Relaxed structures: Fm-3m SrTe(100) on I4/mmm Sr4As2O(001)

5 cells of SrTe(100) on 5 of Sr4As2O(001), with [03-1] along [2-10]; the film is strained by +2.5% and +2.5% in the plane and −0.6% along its normal. The learned potential PET-MAD placed the film on the substrate, for up to three pairs of terminations. DFT then relaxed up to 6 Å on each side of the interface, with the rest of the substrate held and the rest of the film rigid, and the same atoms of each slab alone.

The interface (30 As, 15 O, 90 Sr and 30 Te atoms), relaxed in r2SCAN+rVV10:
165
Lattice="4.8388 9.6777 0 -9.6777 4.8388 0 0 0 56" pbc="T T F"
Sr 0.001 0.007 7.215
Sr -4.838 4.846 7.215
Sr 0.001 4.846 7.215
Sr -4.838 9.684 7.215
Sr 0.001 9.684 7.215
As -2.423 2.415 7.748
As -7.262 7.254 7.748
As -2.423 7.254 7.748
As 2.415 7.254 7.748
As -2.423 12.093 7.748
O -4.839 4.838 9.819
O 0 4.838 9.819
O -4.839 9.676 9.819
O 0 9.676 9.819
O 4.839 9.676 9.819
Sr -4.842 2.42 9.947
Sr -0.003 2.42 9.947
Sr -7.26 4.838 9.945
Sr -2.421 4.838 9.945
Sr 2.418 4.838 9.945
Sr -4.842 7.259 9.947
Sr -0.003 7.259 9.947
Sr -2.421 9.677 9.945
Sr 2.418 9.677 9.945
Sr -4.841 12.098 9.947
As -2.419 2.419 12.204
As -7.258 7.258 12.204
As -2.419 7.258 12.204
As 2.419 7.258 12.204
As -2.419 12.097 12.204
Sr 0 0 12.813
Sr -4.839 4.839 12.813
Sr 0 4.839 12.813
Sr -4.839 9.678 12.813
Sr 0 9.678 12.813
Sr -2.419 2.419 15.315
Sr -7.258 7.258 15.315
Sr -2.419 7.258 15.315
Sr 2.419 7.258 15.315
Sr -2.419 12.097 15.315
As 0 0 15.925
As -4.839 4.839 15.925
As 0 4.839 15.925
As -4.839 9.678 15.925
As 0 9.678 15.925
Sr -4.839 2.419 18.14
O -2.419 2.419 18.14
Sr 0 2.419 18.14
Sr -7.258 4.839 18.14
Sr -2.419 4.839 18.14
Sr 2.419 4.839 18.14
O -7.258 7.258 18.14
Sr -4.839 7.258 18.14
O -2.419 7.258 18.14
Sr 0 7.258 18.14
O 2.419 7.258 18.14
Sr -2.419 9.678 18.14
Sr 2.419 9.678 18.14
Sr -4.839 12.097 18.14
O -2.419 12.097 18.14
As 0 0 20.355
As -4.839 4.839 20.355
As 0 4.839 20.355
As -4.839 9.678 20.355
As 0 9.678 20.355
Sr -2.419 2.419 20.964
Sr -7.258 7.258 20.964
Sr -2.419 7.258 20.964
Sr 2.419 7.258 20.964
Sr -2.419 12.097 20.964
Sr 0 0 23.466
Sr -4.839 4.839 23.466
Sr 0 4.839 23.466
Sr -4.839 9.678 23.466
Sr 0 9.678 23.466
As -2.419 2.419 24.076
As -7.258 7.258 24.076
As -2.419 7.258 24.076
As 2.419 7.258 24.076
As -2.419 12.097 24.076
Sr -4.839 2.42 26.281
Sr -2.388 4.814 26.272
Sr 2.421 4.84 26.281
Sr -4.864 7.226 26.276
Sr 0.026 7.288 26.276
Sr -2.45 9.699 26.276
O 4.839 9.676 26.304
Sr -0.022 2.424 26.356
O -4.793 4.836 26.41
Sr -7.253 4.862 26.366
O 0.003 4.885 26.407
O -4.839 9.631 26.427
O -0.047 9.679 26.424
Sr 2.414 9.656 26.359
Sr -4.815 12.091 26.37
As -2.447 2.307 28.518
As 2.531 7.227 28.53
As -7.38 7.296 28.524
As -2.379 12.219 28.536
As -2.42 7.252 28.603
Sr -0.007 0.005 29.038
Sr -4.543 4.73 29.035
Sr 0.103 5.119 29.029
Sr -4.937 9.381 29.034
Sr -0.285 9.773 29.029
Sr -2.434 7.232 32.045
Te -3.054 3.962 32.195
Te 0.833 6.617 32.195
Te -5.7 7.854 32.191
Te -1.818 10.494 32.193
Sr 0.678 3.231 32.28
Sr -6.441 4.107 32.269
Te 4.824 9.654 32.327
Sr 1.567 10.337 32.297
Sr -5.551 11.239 32.285
Te 0.479 3.334 35.531
Sr -2.931 3.898 35.501
Te -6.333 4.314 35.526
Sr 0.897 6.736 35.503
Te -2.436 7.231 35.526
Sr -5.771 7.722 35.499
Te 1.461 10.145 35.537
Sr -1.945 10.566 35.501
Te -5.352 11.128 35.532
Sr 4.825 9.651 35.604
Sr 0.467 3.359 38.843
Te -2.92 3.843 38.843
Sr -6.308 4.327 38.843
Te 0.951 6.746 38.843
Sr -2.437 7.23 38.843
Te -5.824 7.714 38.843
Te 4.822 9.65 38.843
Sr 1.434 10.133 38.843
Te -1.953 10.617 38.843
Sr -5.34 11.101 38.843
Te 0.467 3.359 42.164
Sr -2.92 3.843 42.164
Te -6.308 4.327 42.164
Sr 0.951 6.746 42.164
Te -2.437 7.23 42.164
Sr -5.824 7.714 42.164
Sr 4.822 9.65 42.164
Te 1.434 10.133 42.164
Sr -1.953 10.617 42.164
Te -5.34 11.101 42.164
Sr 0.477 3.364 45.492
Te -2.916 3.845 45.451
Sr -6.297 4.331 45.492
Te 0.955 6.749 45.451
Sr -2.427 7.235 45.492
Te -5.819 7.716 45.451
Te 4.826 9.652 45.451
Sr 1.445 10.138 45.492
Te -1.948 10.62 45.451
Sr -5.33 11.106 45.492
Sr -2.913 3.845 48.686
Sr 0.958 6.748 48.686
Sr -5.816 7.716 48.686
Sr -1.946 10.619 48.686
Sr -4.849 14.49 48.686
Te 0.473 3.362 48.809
Te -6.302 4.33 48.809
Te -2.431 7.233 48.809
Te 1.44 10.136 48.809
Te -5.334 11.104 48.809

The strained slab of Fm-3m SrTe(100) alone (30 Sr and 30 Te atoms), relaxed in r2SCAN+rVV10:
60
Lattice="4.8388 9.6777 0 -9.6777 4.8388 0 0 0 30.24" pbc="T T F"
Te -2.92 3.842 6.816
Te 0.951 6.745 6.816
Te -5.823 7.713 6.816
Te 4.822 9.648 6.816
Te -1.952 10.616 6.816
Sr 0.468 3.356 6.938
Sr -6.306 4.324 6.938
Sr -2.435 7.227 6.938
Sr 1.436 10.13 6.938
Sr -5.339 11.098 6.938
Sr -2.922 3.839 10.131
Sr 0.949 6.743 10.131
Sr -5.826 7.71 10.131
Sr 4.82 9.646 10.131
Sr -1.954 10.614 10.131
Te 0.465 3.357 10.171
Te -6.31 4.325 10.171
Te -2.439 7.228 10.171
Te 1.432 10.131 10.171
Te -5.342 11.099 10.171
Sr 0.461 3.355 13.459
Te -2.926 3.839 13.459
Sr -6.313 4.323 13.459
Te 0.945 6.742 13.459
Sr -2.442 7.226 13.459
Te -5.829 7.71 13.459
Te 4.816 9.645 13.459
Sr 1.429 10.129 13.459
Te -1.958 10.613 13.459
Sr -5.345 11.097 13.459
Te 0.461 3.355 16.78
Sr -2.926 3.839 16.78
Te -6.313 4.323 16.78
Sr 0.945 6.742 16.78
Te -2.442 7.226 16.78
Sr -5.829 7.71 16.78
Sr 4.816 9.645 16.78
Te 1.429 10.129 16.78
Sr -1.958 10.613 16.78
Te -5.345 11.097 16.78
Sr 0.471 3.359 20.108
Te -2.921 3.841 20.067
Sr -6.303 4.327 20.108
Te 0.95 6.745 20.067
Sr -2.432 7.231 20.108
Te -5.825 7.712 20.067
Te 4.821 9.648 20.067
Sr 1.439 10.134 20.108
Te -1.954 10.616 20.067
Sr -5.335 11.102 20.108
Sr -2.919 3.841 23.302
Sr 0.952 6.744 23.302
Sr -5.822 7.712 23.302
Sr 4.823 9.647 23.302
Sr -1.951 10.615 23.302
Te 0.467 3.358 23.425
Te -6.307 4.326 23.425
Te -2.436 7.229 23.425
Te 1.435 10.132 23.425
Te -5.34 11.1 23.425
